Relaxed structures from a DFT study of the reaction Si-O + NH3 → Si-NH2 + H-O of one molecule with one Si-O bond in organosilicate glass (SiCOH) with two methyl groups to three Si (modelled as Si27C18O45H54)

They can include metastable forms, forms that only their symmetry keeps from distorting, and reference structures, such as a clean host or a free molecule. Many lattices were held, and may come from another functional. Learned potentials proposed many of the starting structures, and made any amorphous part.

A cell of the film with the gas or its products, at a minimum along the reaction's path (18 C, 57 H, 1 N, 45 O and 27 Si atoms), relaxed in r2SCAN+rVV10:
148
Lattice="12.1381 -0.1756 0.0355 -0.1779 12.2876 0.3125 0.0369 0.3095 12.2571" pbc="T T T"
O 1.155 7.288 0.21
H 10.805 5.191 0.303
H 4.006 9.569 0.595
C 4.484 10.556 0.565
O 1.997 11.822 0.626
H 9.331 3.097 0.726
C 9.933 2.201 0.897
H 2.677 4.03 0.931
Si 10.733 9.327 1.02
H 5.476 10.474 1.017
O 4.208 1.003 1.084
H 9.256 1.368 1.117
O 7.143 4.532 1.141
Si 5.615 1.75 1.304
H 11.989 4.326 1.295
C 11.337 5.203 1.258
O 4.641 6.769 1.269
H 8.69 10.645 1.344
O 11.788 10.551 1.266
H 8.355 8.906 1.36
Si 3.403 11.781 1.409
Si 0.173 6.907 1.458
O 11.315 7.994 1.728
C 9.063 9.675 1.688
O 6.737 0.677 1.793
H 10.546 2.377 1.788
N 2.229 3.65 1.764
H 10.589 5.117 2.055
H 2.874 2.962 2.15
O 5.513 2.928 2.424
H 2.186 4.416 2.437
Si 6.581 4.162 2.646
O 1.105 6.712 2.78
Si 4.964 6.758 2.846
H 9.051 9.687 2.78
O 3.154 11.443 2.979
O 5.867 8.056 3.214
O 6.471 10.617 3.247
O 5.775 5.428 3.258
H 8.544 2.871 3.366
O 2.196 9.042 3.366
Si 6.924 12.161 3.462
H 11.509 11.762 3.563
O 3.583 6.792 3.681
O 8.52 12.237 3.691
C 7.948 3.695 3.77
Si 2.117 7.472 3.774
H 8.614 4.548 3.942
H 0.686 1.26 4.019
Si 5.893 9.384 4.128
H 10.956 10.199 4.147
Si 2.957 10.284 4.077
H 2.274 1.988 4.262
H 0.828 3.001 4.311
O 6.333 0.503 4.426
H 10.906 5.936 4.372
C 11.092 11.248 4.432
C 1.227 2.018 4.586
O 4.396 9.752 4.614
H 7.554 3.374 4.739
H 10.778 7.659 4.747
Si 9.494 11.955 4.98
C 10.905 6.665 5.189
H 11.834 11.262 5.236
O 1.595 7.354 5.287
O 9.807 1.089 5.445
O 6.818 9.172 5.432
O 2.15 10.828 5.359
H 10.035 6.464 5.823
O 4.223 0.105 5.938
Si 5.818 0.344 5.971
H 10.208 4.08 6.027
O 8.771 10.869 5.955
Si 0.331 6.754 6.121
Si 1.167 1.781 6.409
H 5.73 2.736 6.475
O 0.696 5.209 6.488
Si 7.455 10.16 6.579
H 3.809 5.492 6.748
Si 2.72 11.567 6.712
O 1.793 0.357 6.879
Si 10.213 1.787 6.86
C 9.759 3.568 6.882
H 8.68 3.744 6.864
O 6.361 11.318 6.94
C 6.171 1.855 6.952
O 11.811 1.644 7.076
H 7.243 2.013 7.086
O 2.035 2.987 7.085
O 0.211 7.651 7.464
Si 1.715 4.506 7.557
C 3.29 5.45 7.712
H 8.505 8.305 7.72
H 3.821 9.624 7.706
H 10.17 4.022 7.792
H 5.721 1.756 7.946
O 9.433 0.993 8.043
H 3.102 6.479 8.039
C 7.868 9.138 8.037
C 3.075 10.353 8.04
H 2.167 9.812 8.32
H 3.962 4.983 8.442
H 6.955 8.722 8.469
H 8.401 9.7 8.809
H 3.455 10.851 8.938
O 0.887 4.453 8.957
Si -0.065 7.882 9.037
H 9.761 6.89 9.055
O 11.784 9.302 9.262
Si 9.457 0.364 9.535
H 7.264 4.219 9.633
H 10.867 5.638 9.652
C 10.645 6.71 9.677
H 7.005 11.734 9.653
O 1.307 7.52 9.834
O 10.133 11.263 9.8
H 2.128 1.783 10.009
H 3.377 3.026 10.207
H 6.459 7.612 10.235
H 7.192 0.963 10.261
Si 11.276 10.306 10.41
C 7.556 12.314 10.401
O 10.176 1.409 10.542
Si 1.144 3.98 10.493
H 8.18 5.459 10.503
C 2.419 2.662 10.597
C 7.762 4.451 10.582
H 8.592 3.748 10.701
H 10.386 6.993 10.702
O 0.36 11.382 10.97
O 11.837 3.358 11.123
Si 1.904 6.896 11.194
O 3.494 7.184 11.2
O 1.644 5.307 11.297
C 6.259 7.866 11.28
H 6.028 8.933 11.334
H 7.55 11.753 11.343
H 2.576 2.348 11.631
Si 11.051 2.076 11.736
O 5.232 5.243 11.674
O 10.669 9.433 11.65
H 7.183 7.692 11.845
H 4.638 11.142 11.768
Si 4.891 6.825 11.935
Si 6.559 4.329 11.962
O 0.027 1.188 12.209
O 6.11 2.764 12.168
Si 0.496 12.011 12.47

A cell of the film with the gas or its products, at a minimum along the reaction's path (18 C, 57 H, 1 N, 45 O and 27 Si atoms), relaxed in r2SCAN+rVV10:
148
Lattice="12.1381 -0.1756 0.0355 -0.1779 12.2876 0.3125 0.0369 0.3095 12.2571" pbc="T T T"
O 5.992 2.433 0.107
H 10.999 4.979 0.29
O 4.491 0.333 0.376
C 3.987 9.824 0.37
O 1.395 7.103 0.505
O 1.871 11.688 0.534
H 3.315 8.989 0.585
H 9.331 3.142 0.694
H 4.979 9.582 0.766
C 9.856 2.198 0.852
Si 10.588 9.234 0.891
H 9.103 1.418 1.014
Si 3.351 11.376 1.089
Si 5.443 1.366 1.176
O 4.648 6.882 1.227
O 11.651 10.445 1.182
O 7.227 4.5 1.263
C 11.438 5.051 1.289
H 8.239 8.747 1.314
H -0.013 4.385 1.371
O 11.206 7.845 1.441
H 8.544 10.486 1.387
Si 0.152 6.821 1.523
C 8.95 9.506 1.659
O 6.695 0.548 1.814
H 10.427 2.29 1.781
H 10.629 4.94 2.016
H 4.092 2.998 2.258
N 4.663 2.184 2.471
H 8.982 9.456 2.75
O 3.295 11.35 2.729
Si 4.846 6.729 2.814
Si 7.049 4.655 2.89
H 8.667 6.521 2.869
O 0.804 6.812 3.011
H 4.182 1.597 3.149
O 5.575 5.337 3.15
O 6.44 10.486 3.247
O 5.783 7.948 3.331
O 2.128 9.071 3.295
H 6.236 2.713 3.472
C 8.401 5.705 3.549
Si 6.894 12.033 3.469
O 3.411 6.759 3.552
H 11.482 11.566 3.64
O 7.057 3.224 3.651
H 9.291 5.094 3.723
O 8.486 12.086 3.712
Si 2.011 7.529 3.798
Si 2.948 10.319 3.925
H 0.276 1.444 4.006
H 1.953 2.006 4.045
H 10.854 10.003 4.136
Si 5.815 9.318 4.174
H 0.635 3.16 4.3
O 6.277 0.361 4.424
C 0.965 2.133 4.501
H 8.114 6.147 4.509
C 11.019 11.031 4.474
H 10.826 6.566 4.551
O 4.31 9.74 4.596
Si 9.447 11.806 5.009
O 2.123 11.043 5.098
H 11.74 10.996 5.297
O 9.857 0.943 5.429
O 1.651 7.502 5.366
H 10.721 8.046 5.517
O 6.691 9.135 5.515
C 10.919 6.968 5.56
H 10.29 4.046 5.792
O 4.16 0.186 5.943
Si 5.771 0.332 5.979
O 8.671 10.801 6.031
H 8.593 3.614 6.072
H 10.143 6.509 6.181
Si 1.055 1.857 6.324
H 5.902 2.749 6.274
Si 0.442 6.86 6.253
C 9.602 3.559 6.492
O 0.762 5.274 6.461
Si 2.616 11.641 6.548
O 1.654 0.399 6.708
Si 7.335 10.126 6.654
Si 10.148 1.825 6.762
H 3.877 5.47 6.798
C 6.18 1.877 6.875
O 2.018 3 6.977
O 6.253 11.302 7.003
O 11.74 1.784 7.076
H 7.24 1.945 7.123
H 9.634 4.124 7.431
Si 1.741 4.504 7.525
H 3.675 9.653 7.49
C 3.339 5.395 7.749
O 0.533 7.608 7.681
H 5.609 1.912 7.81
H 8.385 8.298 7.848
C 2.857 10.317 7.79
H 1.95 9.714 7.887
O 9.358 1.157 8.016
H 3.172 6.41 8.126
C 7.702 9.107 8.126
H 3.985 4.872 8.464
H 6.775 8.659 8.492
H 3.091 10.738 8.774
O 0.909 4.418 8.924
H 9.811 6.801 8.907
H 8.161 9.678 8.936
Si -0.059 7.888 9.151
O 11.665 9.291 9.204
Si 9.365 0.404 9.448
H 6.89 11.835 9.54
H 10.899 5.588 9.603
C 10.634 6.65 9.613
O 10.003 11.282 9.6
H 7.147 4.195 9.79
H 2.176 1.763 9.995
H 6.463 7.314 10.149
H 7.116 1.027 10.199
O 1.173 7.659 10.179
H 3.386 3.024 10.299
Si 11.102 10.331 10.293
C 7.459 12.373 10.305
O 10.129 1.323 10.54
Si 1.117 3.934 10.462
C 2.41 2.637 10.614
H 10.26 6.912 10.609
C 7.706 4.323 10.724
H 8.234 5.281 10.669
H 8.456 3.528 10.769
O 0.166 11.406 10.891
O 11.811 3.272 11.068
H 6.086 8.773 11.08
O 3.505 7.041 11.154
C 6.281 7.701 11.157
H 7.441 11.781 11.227
O 1.553 5.256 11.307
Si 1.916 6.827 11.333
O 10.437 9.479 11.518
H 4.101 10.234 11.539
H 2.512 2.295 11.647
Si 10.991 2.026 11.717
H 7.208 7.567 11.728
O 5.228 5.172 11.865
Si 4.9 6.768 11.934
Si 6.554 4.265 12.158
O 12.086 0.965 12.291
Si 0.358 11.941 12.418

A cell of the film after the reaction (18 C, 57 H, 1 N, 45 O and 27 Si atoms), relaxed in r2SCAN+rVV10:
148
Lattice="12.1381 -0.1756 0.0355 -0.1779 12.2876 0.3125 0.0369 0.3095 12.2571" pbc="T T T"
O 6.008 2.434 0.117
H 11.015 4.969 0.273
O 4.495 0.341 0.383
C 4.037 9.821 0.399
O 1.403 7.095 0.492
O 1.896 11.657 0.501
H 3.377 8.981 0.627
H 9.344 3.12 0.696
H 5.031 9.603 0.803
C 9.885 2.186 0.859
Si 10.6 9.237 0.885
H 9.145 1.396 1.031
Si 3.368 11.373 1.089
Si 5.454 1.369 1.184
O 4.634 6.861 1.23
O 11.674 10.439 1.173
O 7.228 4.514 1.264
C 11.444 5.047 1.275
H 8.24 8.789 1.309
H -0.008 4.381 1.368
O 11.213 7.84 1.419
H 8.587 10.516 1.429
Si 0.158 6.817 1.507
C 8.971 9.521 1.671
O 6.703 0.544 1.819
H 10.459 2.296 1.785
H 10.629 4.94 1.996
H 4.114 3.008 2.266
N 4.678 2.19 2.479
O 3.286 11.357 2.729
Si 4.84 6.723 2.817
H 9.009 9.439 2.76
Si 7.055 4.663 2.892
H 8.659 6.542 2.875
O 0.804 6.811 2.998
H 4.194 1.608 3.159
O 5.578 5.337 3.16
O 5.772 7.952 3.322
O 2.13 9.069 3.284
O 6.439 10.485 3.255
H 6.257 2.714 3.474
Si 6.895 12.031 3.478
O 7.076 3.23 3.65
C 8.402 5.72 3.55
O 3.408 6.755 3.561
H 9.298 5.115 3.717
H 11.483 11.54 3.665
O 8.485 12.079 3.733
Si 2.007 7.529 3.792
Si 2.941 10.32 3.92
H 0.215 1.442 4.011
H 1.885 2.023 4.013
Si 5.807 9.316 4.175
H 10.84 9.981 4.153
H 0.559 3.161 4.292
O 6.273 0.366 4.427
C 0.905 2.14 4.49
H 8.115 6.153 4.514
H 10.81 6.629 4.535
C 11.011 11.007 4.495
O 4.303 9.744 4.594
Si 9.442 11.788 5.029
O 2.111 11.039 5.093
H 11.73 10.963 5.319
O 1.636 7.508 5.357
O 9.856 0.92 5.455
O 6.677 9.125 5.518
C 10.9 6.995 5.558
H 10.694 8.072 5.556
H 10.273 4.03 5.765
O 4.149 0.188 5.931
Si 5.76 0.331 5.979
H 8.578 3.595 6.048
O 8.661 10.781 6.047
H 10.127 6.507 6.162
Si 0.424 6.871 6.243
Si 1.033 1.868 6.312
H 5.895 2.747 6.285
O 0.733 5.281 6.445
C 9.586 3.552 6.471
Si 2.602 11.648 6.537
O 1.641 0.412 6.686
H 3.842 5.495 6.742
Si 7.316 10.116 6.661
Si 10.138 1.826 6.773
C 6.166 1.872 6.884
O 2.003 3.014 6.949
O 6.238 11.297 7
O 11.73 1.794 7.09
H 7.225 1.935 7.14
H 9.613 4.132 7.401
Si 1.725 4.516 7.501
H 3.645 9.661 7.5
C 3.322 5.414 7.703
O 0.525 7.611 7.674
H 5.59 1.904 7.816
C 2.835 10.336 7.794
H 8.298 8.253 7.864
H 1.922 9.745 7.901
O 9.347 1.177 8.036
H 3.157 6.427 8.085
C 7.661 9.099 8.14
H 3.983 4.892 8.404
H 6.718 8.702 8.526
H 3.076 10.768 8.771
O 0.909 4.425 8.909
H 9.81 6.807 8.917
H 8.159 9.659 8.936
Si -0.057 7.887 9.148
O 11.665 9.288 9.204
Si 9.371 0.405 9.458
H 10.901 5.586 9.595
C 10.638 6.648 9.616
O 10.002 11.283 9.582
H 6.892 11.838 9.573
H 7.175 4.184 9.795
H 2.152 1.748 9.968
H 7.13 1.028 10.234
H 3.385 3 10.212
H 6.515 7.311 10.187
O 1.182 7.653 10.166
Si 11.1 10.335 10.285
C 7.47 12.374 10.333
Si 1.13 3.931 10.443
O 10.155 1.305 10.552
C 2.418 2.626 10.568
H 10.271 6.902 10.617
C 7.727 4.311 10.733
H 8.267 5.262 10.679
H 8.468 3.509 10.788
O 0.163 11.413 10.877
O 11.829 3.266 11.064
O 3.518 7.042 11.144
H 6.113 8.769 11.109
C 6.304 7.696 11.189
O 1.576 5.248 11.292
Si 1.928 6.822 11.32
H 7.462 11.78 11.254
O 10.432 9.493 11.515
H 2.555 2.294 11.601
H 4.152 10.213 11.567
Si 11.019 2.018 11.721
H 7.213 7.56 11.787
O 5.236 5.167 11.856
Si 4.907 6.762 11.935
Si 6.565 4.266 12.159
O 12.123 0.965 12.294
Si 0.377 11.935 12.406

A cell of the film after the gas was taken out (18 C, 54 H, 45 O and 27 Si atoms), relaxed in r2SCAN+rVV10:
144
Lattice="12.1381 -0.1756 0.0355 -0.1779 12.2876 0.3125 0.0369 0.3095 12.2571" pbc="T T T"
H 10.825 5.134 0.287
C 4.467 10.564 0.527
H 9.313 3.121 0.638
H 4.017 9.566 0.596
O 1.96 11.793 0.619
C 9.874 2.2 0.816
O 4.16 1.011 1.031
H 9.156 1.39 0.984
Si 10.689 9.305 0.985
H 5.472 10.519 0.955
O 7.128 4.527 1.105
C 11.353 5.17 1.244
O 4.626 6.756 1.238
O 11.745 10.528 1.246
Si 5.555 1.774 1.266
H 12.011 4.299 1.287
H 8.315 8.871 1.344
H 8.642 10.612 1.328
Si 0.166 6.896 1.426
Si 3.381 11.78 1.377
H 10.44 2.333 1.744
O 11.274 7.96 1.667
C 9.023 9.643 1.666
O 6.678 0.711 1.777
H 10.605 5.079 2.04
O 5.447 2.963 2.372
Si 6.55 4.164 2.606
O 1.085 6.727 2.754
Si 4.956 6.766 2.812
H 9.021 9.653 2.758
O 3.163 11.443 2.951
O 5.783 5.448 3.229
O 5.852 8.074 3.163
O 6.439 10.638 3.205
O 8.661 -0.026 3.331
H 8.472 2.811 3.328
O 2.191 9.042 3.331
Si 6.883 12.183 3.432
H 11.476 11.807 3.525
C 7.903 3.655 3.729
O 3.579 6.8 3.652
Si 2.11 7.472 3.743
H 0.577 1.395 3.932
H 8.596 4.487 3.897
Si 2.952 10.282 4.045
H 2.201 2.067 4.128
Si 5.88 9.396 4.085
H 10.937 10.244 4.118
H 0.791 3.124 4.274
H 10.883 5.96 4.35
O 6.309 0.505 4.415
C 11.062 11.296 4.397
C 1.17 2.119 4.495
O 4.387 9.751 4.593
H 7.502 3.35 4.7
H 10.771 7.684 4.725
Si 9.457 11.995 4.936
C 10.891 6.689 5.166
H 11.803 11.324 5.202
O 1.588 7.353 5.258
O 2.13 10.825 5.317
O 9.767 1.136 5.388
O 6.823 9.181 5.377
H 10.023 6.496 5.805
O 4.19 0.111 5.919
O 8.739 10.916 5.921
Si 5.787 0.333 5.957
H 10.117 4.133 6.007
Si 0.32 6.768 6.095
Si 1.135 1.839 6.316
H 5.712 2.721 6.487
O 0.668 5.223 6.476
Si 7.44 10.168 6.536
H 3.801 5.501 6.715
Si 2.668 11.591 6.665
O 1.726 0.396 6.76
Si 10.18 1.83 6.804
H 8.602 3.752 6.844
C 9.684 3.599 6.856
O 6.321 11.295 6.915
O 11.782 1.728 6.99
C 6.152 1.832 6.953
O 2.03 3.009 7.018
H 7.225 1.984 7.084
O 0.206 7.668 7.436
Si 1.707 4.517 7.524
H 8.642 8.397 7.647
C 3.278 5.466 7.677
H 3.688 9.642 7.728
H 10.088 4.049 7.77
H 5.705 1.725 7.948
O 9.438 1.001 7.989
H 3.087 6.496 7.998
C 7.89 9.125 7.969
C 2.973 10.412 8.034
H 7.013 8.575 8.32
H 2.043 9.921 8.334
H 3.947 5.004 8.413
H 8.309 9.698 8.8
O 0.897 4.438 8.934
H 3.376 10.926 8.914
H 9.751 6.888 9.044
Si -0.066 7.873 9.013
O 11.794 9.292 9.255
Si 9.464 0.361 9.475
H 7.255 4.228 9.595
H 10.866 5.627 9.606
C 10.644 6.698 9.649
H 7.003 11.755 9.616
O 10.121 11.249 9.727
O 1.302 7.484 9.803
H 2.133 1.76 9.999
H 7.211 0.985 10.222
H 3.384 3.008 10.151
H 6.428 7.723 10.219
Si 11.252 10.303 10.378
C 7.566 12.331 10.358
O 10.216 1.388 10.478
Si 1.161 3.966 10.467
C 7.76 4.431 10.546
H 8.205 5.428 10.481
C 2.435 2.648 10.566
H 8.57 3.703 10.652
H 10.401 6.967 10.683
O 0.317 11.394 10.955
O 11.86 3.338 11.113
Si 1.903 6.876 11.169
O 3.487 7.187 11.168
O 1.65 5.285 11.29
C 6.251 7.902 11.283
H 7.562 11.77 11.3
H 6.039 8.966 11.418
H 2.623 2.35 11.601
O 5.245 5.265 11.611
O 10.62 9.441 11.612
Si 11.043 2.062 11.697
H 4.586 11.125 11.72
H 7.181 7.673 11.816
Si 6.548 4.329 11.921
Si 4.887 6.835 11.902
O 6.071 2.772 12.128
O 12.139 1.005 12.265
O 1.177 7.585 12.431
Si 0.459 11.996 12.464

A cell of the film with the gas or its products, at a minimum along the reaction's path (18 C, 57 H, 1 N, 45 O and 27 Si atoms), relaxed in r2SCAN+rVV10:
148
Lattice="12.579 0.0609 0.2249 0.062 11.8359 0.0011 0.2299 -0.0009 12.4264" pbc="T T T"
O 3.232 10.736 0.078
Si 4.306 0.022 0.294
C 11.311 2.624 0.346
C 6.741 8.902 0.26
Si 2.593 9.264 0.314
H 10.289 2.237 0.411
O 0.977 9.416 0.384
O 8.052 11.471 0.415
O 12.219 11.762 0.398
H 2.807 4.291 0.51
H 8.814 5.827 0.662
H 6.118 8.231 0.856
O 3.628 1.307 1.014
Si 2.159 1.996 1.047
H 5.906 6.26 1.086
C 10.802 9.421 1.129
Si 6.965 10.502 1.143
Si 12.359 10.38 1.217
H 5.316 4.608 1.281
H 10.458 6.107 1.259
O 5.545 11.301 1.255
H 11.623 2.904 1.358
C 2.33 3.793 1.36
H 9.943 10.055 1.359
H 1.355 4.26 1.529
H 9.68 4.538 1.512
C 9.506 5.618 1.485
H 4.231 5.974 1.579
C 5.258 5.623 1.693
H 10.81 8.565 1.81
C 3.173 8.554 1.911
H 4.254 8.418 1.97
H 2.69 7.593 2.116
O 1.246 1.319 2.207
H 2.95 3.958 2.245
H 8.948 1.821 2.542
O 0.158 10.769 2.531
H 2.883 9.24 2.717
O 7.514 10.238 2.658
O 8.407 7.76 2.989
Si 8.802 6.185 3.083
Si 0.4 0.375 3.196
O 7.455 5.325 3.433
Si 5.835 5.554 3.433
C 8.782 1.637 3.609
H 8.388 0.62 3.694
Si 8.147 9.193 3.716
O 11.593 1.187 3.797
H 2.426 5.416 3.8
H 10.434 10.13 3.781
H 8.015 2.343 3.947
H 0.679 5.243 4.072
O 5.116 4.312 4.192
O 9.866 5.976 4.305
O 5.51 6.893 4.322
O 1.268 0.128 4.545
Si 10.34 1.9 4.541
C 9.674 9.834 4.509
C 1.644 5.403 4.563
O 10.672 3.498 4.653
O 7.02 8.96 4.893
H 1.623 6.392 5.032
H 4.579 1.431 5.084
H 10.103 9.049 5.144
O 1.723 2.611 5.25
H 9.472 10.697 5.153
H 6.293 1.812 5.308
Si 10.12 4.824 5.413
Si 6.274 7.665 5.527
C 5.289 1.976 5.712
Si 4.987 3.777 5.732
Si 1.46 1.116 5.812
Si 1.975 4.119 5.836
O 10.223 1.337 6.08
H 7.05 10.41 6.054
O 8.742 4.466 6.199
O 7.419 6.727 6.184
O 3.527 4.189 6.335
H 7.299 0.142 6.47
O 11.236 5.342 6.473
H 5.825 11.415 6.486
H 0.612 8.297 6.566
O 2.692 0.637 6.729
O 0.131 1.06 6.715
H 5.25 1.575 6.727
O 6.115 4.487 6.663
O 5.242 8.113 6.671
H 12.005 9.67 6.745
N 6.79 11.163 6.695
Si 7.512 5.268 6.915
O 0.981 4.319 7.117
O 4.008 10.276 7.304
Si 11.217 1.552 7.353
C 12.422 8.876 7.375
H 8.526 9.259 7.412
H 9.346 10.816 7.509
H 11.62 8.161 7.585
Si 11.979 4.55 7.707
O 11.239 3.098 7.819
Si 4.794 9.006 7.947
Si 3.003 11.393 7.912
C 8.759 10.096 8.084
O 1.619 10.705 8.318
O 10.705 0.599 8.541
H 4.468 3.102 8.684
C 7.799 5.484 8.715
Si 0.548 9.548 8.683
O 6.222 0.405 8.85
O 6.046 9.526 8.812
Si 7.136 10.777 8.758
H 8.61 6.2 8.887
O 3.806 8.145 8.877
H 9.395 9.716 8.889
O 3.597 0.26 9.195
H 8.062 4.54 9.204
H 2.329 5.463 9.167
H 6.899 5.883 9.196
C 11.806 5.414 9.315
H 12.26 6.409 9.313
H 10.754 5.506 9.599
O 1.27 8.415 9.602
C 4.784 2.765 9.676
Si 4.98 0.936 9.751
O 11.957 10.35 9.762
H 5.695 3.306 9.945
Si 11.317 11.824 9.947
H 8.08 2.099 9.97
Si 2.706 7.754 10.014
H 12.311 4.821 10.085
C 2.604 5.925 10.121
H 3.99 3.052 10.376
H 3.584 5.529 10.41
O 7.648 10.88 10.37
O 12.352 1.06 10.498
H 1.878 5.612 10.879
C 8.099 1.854 11.038
O 10.104 11.675 10.982
Si 8.45 0.051 11.276
O 5.153 0.46 11.3
H 7.139 2.143 11.473
H 8.879 2.465 11.504
O 3.184 8.338 11.455
H 6.499 9.049 11.711
O 1.633 1.724 12.044
Si 12.658 1.331 12.076
H 11.523 3.529 12.158
H 7.938 8.411 12.524
H 10.905 9.049 12.531

A cell of the film with the gas or its products, at a minimum along the reaction's path (18 C, 57 H, 1 N, 45 O and 27 Si atoms), relaxed in r2SCAN+rVV10:
148
Lattice="12.579 0.0609 0.2249 0.062 11.8359 0.0011 0.2299 -0.0009 12.4264" pbc="T T T"
O 8.026 11.278 0.225
C 11.191 2.346 0.323
H 2.723 4.364 0.425
Si 2.63 9.28 0.376
H 5.808 8.227 0.512
H 10.284 1.78 0.558
O 1.018 9.305 0.564
O 3.576 1.365 0.766
H 8.805 5.747 0.75
Si 2.098 2.034 0.855
C 10.787 9.372 0.877
H 9.908 10.012 0.986
Si 6.844 10.434 0.968
O 5.495 11.348 0.968
H 5.873 6.284 1.143
Si 12.331 10.34 1.053
C 2.252 3.816 1.246
H 11.591 2.732 1.265
H 5.254 4.635 1.282
H 1.273 4.264 1.444
H 10.409 6.166 1.376
C 9.482 5.632 1.604
H 4.185 6.011 1.596
H 10.741 8.582 1.633
H 9.723 4.568 1.702
C 5.204 5.639 1.719
O 1.211 1.294 2.001
H 4.424 8.64 2.021
C 3.34 8.768 1.997
H 2.872 3.941 2.139
H 2.88 7.835 2.339
H 8.846 2.101 2.443
O 7.282 10.193 2.519
O 12.42 10.984 2.559
H 3.087 9.538 2.737
Si 0.261 0.471 3.008
O 8.263 7.799 2.989
Si 8.707 6.245 3.154
H 8.474 0.634 3.347
C 8.724 1.693 3.453
O 7.379 5.356 3.504
Si 5.752 5.545 3.47
O 11.56 1.444 3.628
H 10.178 10.28 3.648
Si 7.931 9.246 3.67
H 2.421 5.289 3.777
H 7.872 2.211 3.904
H 0.672 5.166 4.067
O 5.058 4.27 4.194
O 1.09 0.104 4.349
O 5.372 6.885 4.337
Si 10.254 2.003 4.415
O 9.746 6.118 4.412
C 9.449 9.976 4.406
C 1.647 5.293 4.548
O 10.457 3.605 4.628
H 4.726 1.373 4.862
O 6.834 9.019 4.872
H 1.658 6.279 5.025
H 9.927 9.223 5.045
H 9.225 10.843 5.033
O 1.607 2.504 5.237
H 6.386 1.721 5.382
Si 10.01 4.919 5.47
Si 6.085 7.731 5.523
C 5.329 1.868 5.63
Si 1.359 0.971 5.686
Si 4.968 3.662 5.716
Si 1.942 3.997 5.82
O 10.198 1.321 5.912
O 3.487 3.993 6.323
O 8.667 4.617 6.324
O 7.191 6.805 6.272
O 2.614 0.345 6.463
O 11.216 5.332 6.476
H 12.688 9.768 6.533
H 5.149 1.382 6.588
O 4.982 8.224 6.596
H 1.437 8.57 6.578
H 7.062 10.999 6.567
O 6.035 4.45 6.652
O 12.645 0.927 6.881
Si 7.35 5.332 6.976
C 0.503 8.956 7.003
O 0.958 4.262 7.098
Si 11.161 1.472 7.214
H 8.37 11.811 7.184
H 12.366 8.188 7.268
N 7.528 11.289 7.425
O 4.324 10.535 7.625
O 11.236 3.009 7.689
Si 11.954 4.476 7.669
H 8.952 8.267 7.659
Si 3.135 11.599 7.902
Si 4.869 9.058 7.987
H 10.056 9.519 8.249
H 6.564 0.715 8.312
O 10.548 0.537 8.387
C 9.142 8.967 8.481
O 1.907 10.865 8.629
O 6.332 9.197 8.657
Si 0.803 9.68 8.671
Si 7.696 10.096 8.67
O 3.585 0.961 8.83
O 6.196 1.48 8.825
C 7.529 5.5 8.796
O 3.876 8.3 8.996
H 2.37 5.601 9.066
H 8.425 6.068 9.06
H 6.665 6.024 9.218
H 7.588 4.51 9.262
C 11.744 5.285 9.301
H 12.161 6.297 9.316
H 4.587 3.841 9.394
H 9.327 8.39 9.394
O 12.019 10.398 9.49
H 10.683 5.342 9.567
Si 4.858 1.464 9.722
O 1.332 8.543 9.708
Si 11.297 11.813 9.763
H 8.295 2.19 10.068
H 12.256 4.698 10.07
C 2.587 6.007 10.059
Si 2.753 7.827 10.083
O 7.754 10.913 10.075
O 12.267 1.118 10.295
C 4.522 3.182 10.266
H 3.521 5.562 10.409
H 3.509 3.258 10.669
H 1.792 5.69 10.742
O 10.149 11.567 10.862
O 4.997 0.444 11.005
H 5.232 3.54 11.02
C 8.165 1.796 11.078
Si 8.565 11.825 11.147
H 7.147 2.024 11.4
H 6.528 9.045 11.456
O 3.22 8.27 11.579
O 1.559 1.805 11.848
H 8.853 2.315 11.752
Si 12.639 1.256 11.883
H 11.138 3.199 12.123
H 10.975 8.909 12.311
O 3.362 10.765 12.366
O 12.651 11.575 12.441
Si 4.449 0.058 12.474
H 7.75 8.267 12.48
C 6.818 8.845 12.493
